Relaxed structures: Fm-3m RbI(100) on C2/c BiVO4(010)

1 cell of RbI(100) on 1 of BiVO4(010), with [01-1] along [001]; the film is strained by −1.1% and −1.2% in the plane and +0.4% along its normal. The learned potential PET-MAD placed the film on the substrate, for up to three pairs of terminations. DFT then relaxed up to 6 Å on each side of the interface, with the rest of the substrate held and the rest of the film rigid, and the same atoms of each slab alone.

The interface (8 Bi, 5 I, 32 O, 5 Rb and 8 V atoms), relaxed in r2SCAN+rVV10:
58
Lattice="5.1104 0 0 0.0016 5.1177 0 0 0 53.76" pbc="T T F"
O 2.017 1.145 7.271
O 0.517 3.979 7.275
V 1.276 0.001 8.213
Bi 3.841 2.563 8.246
O 5.075 0.831 9.118
O 2.606 4.291 9.099
O 2.585 1.801 10.058
O 5.09 3.321 10.051
V 1.279 2.558 10.954
Bi 3.837 5.117 10.956
O 0.594 1.327 11.899
O 1.96 3.794 11.893
O 3.12 1.288 13.002
O 4.547 3.829 13.002
Bi 1.278 0 13.918
V 3.834 2.559 13.923
O 0 1.835 14.839
O 2.557 3.282 14.839
O 2.556 0.724 15.878
O 0.001 4.394 15.878
V 3.833 0 16.794
Bi 1.278 2.559 16.799
O 4.546 1.271 17.716
O 3.121 3.847 17.716
O 1.991 1.271 18.784
O 0.566 3.847 18.784
V 1.278 0 19.705
Bi 3.834 2.559 19.7
O 0.001 0.724 20.622
O 2.556 4.394 20.622
O 2.555 1.835 21.66
O 0.001 3.282 21.66
Bi 3.833 0 22.581
V 1.278 2.559 22.576
O 0.565 1.288 23.498
O 1.992 3.83 23.498
O 3.138 1.324 24.599
O 4.526 3.793 24.605
Bi 1.283 0.005 25.531
V 3.836 2.556 25.546
O 0.011 1.793 26.452
O 2.56 3.337 26.46
O 2.512 0.838 27.373
O 0.082 4.298 27.411
V 3.835 0.008 28.23
Bi 1.3 2.575 28.313
O 4.536 1.146 29.217
O 3.091 3.989 29.203
Rb 3.808 0.015 31.792
I 1.256 2.577 31.798
I 3.826 0.027 35.459
Rb 1.272 2.586 35.465
Rb 3.83 0.028 39.117
I 1.275 2.587 39.117
I 3.825 0.03 42.784
Rb 1.286 2.597 42.791
Rb 3.831 0.032 46.441
I 1.275 2.591 46.462

The strained slab of Fm-3m RbI(100) alone (5 I and 5 Rb atoms), relaxed in r2SCAN+rVV10:
10
Lattice="5.1104 0 0 0.0016 5.1177 0 0 0 28" pbc="T T F"
Rb 3.822 0.046 6.698
I 1.261 2.606 6.654
I 3.832 0.043 10.339
Rb 1.28 2.599 10.324
Rb 3.835 0.032 14.002
I 1.28 2.591 14.002
I 3.83 0.034 17.668
Rb 1.291 2.601 17.676
Rb 3.836 0.036 21.325
I 1.28 2.595 21.346

The interface (8 Bi, 5 I, 32 O, 5 Rb and 8 V atoms), relaxed in r2SCAN+rVV10:
58
Lattice="5.1104 0 0 0.0016 5.1177 0 0 0 53.76" pbc="T T F"
O 2.406 1.825 7.26
O 0.123 3.327 7.289
V 1.275 2.559 8.216
Bi 3.843 5.098 8.247
O 0.452 1.229 9.101
O 2.111 3.873 9.113
O 3.075 1.259 10.058
O 4.592 3.86 10.059
Bi 1.28 0.001 10.961
V 3.83 2.558 10.958
O 5.068 1.871 11.898
O 2.597 3.245 11.903
O 2.556 0.724 12.99
O 0.001 4.394 12.99
V 3.833 0 13.906
Bi 1.278 2.559 13.911
O 4.546 1.271 14.828
O 3.121 3.847 14.828
O 1.991 1.271 15.895
O 0.566 3.847 15.895
V 1.278 0 16.817
Bi 3.834 2.559 16.812
O 0.001 0.724 17.733
O 2.556 4.394 17.733
O 2.555 1.835 18.772
O 0.001 3.282 18.772
Bi 3.833 0 19.693
V 1.278 2.559 19.688
O 0.565 1.288 20.61
O 1.992 3.83 20.61
O 3.12 1.288 21.677
O 4.547 3.829 21.677
Bi 1.278 0 22.594
V 3.834 2.559 22.599
O 0 1.835 23.515
O 2.557 3.282 23.515
O 2.597 0.699 24.604
O 5.069 4.418 24.597
V 3.837 0.004 25.545
Bi 1.278 2.561 25.531
O 4.602 1.283 26.451
O 3.064 3.846 26.462
O 2.102 1.36 27.411
O 0.448 3.797 27.387
V 1.285 0.004 28.236
Bi 3.823 2.597 28.319
O 0.16 0.703 29.232
O 2.436 4.375 29.2
Rb 1.346 0.018 31.797
I 3.901 2.583 31.802
I 1.342 0.013 35.464
Rb 3.898 2.572 35.471
Rb 1.345 0.012 39.123
I 3.901 2.57 39.123
I 1.34 0.014 42.789
Rb 3.911 2.58 42.797
Rb 1.346 0.016 46.446
I 3.9 2.575 46.467
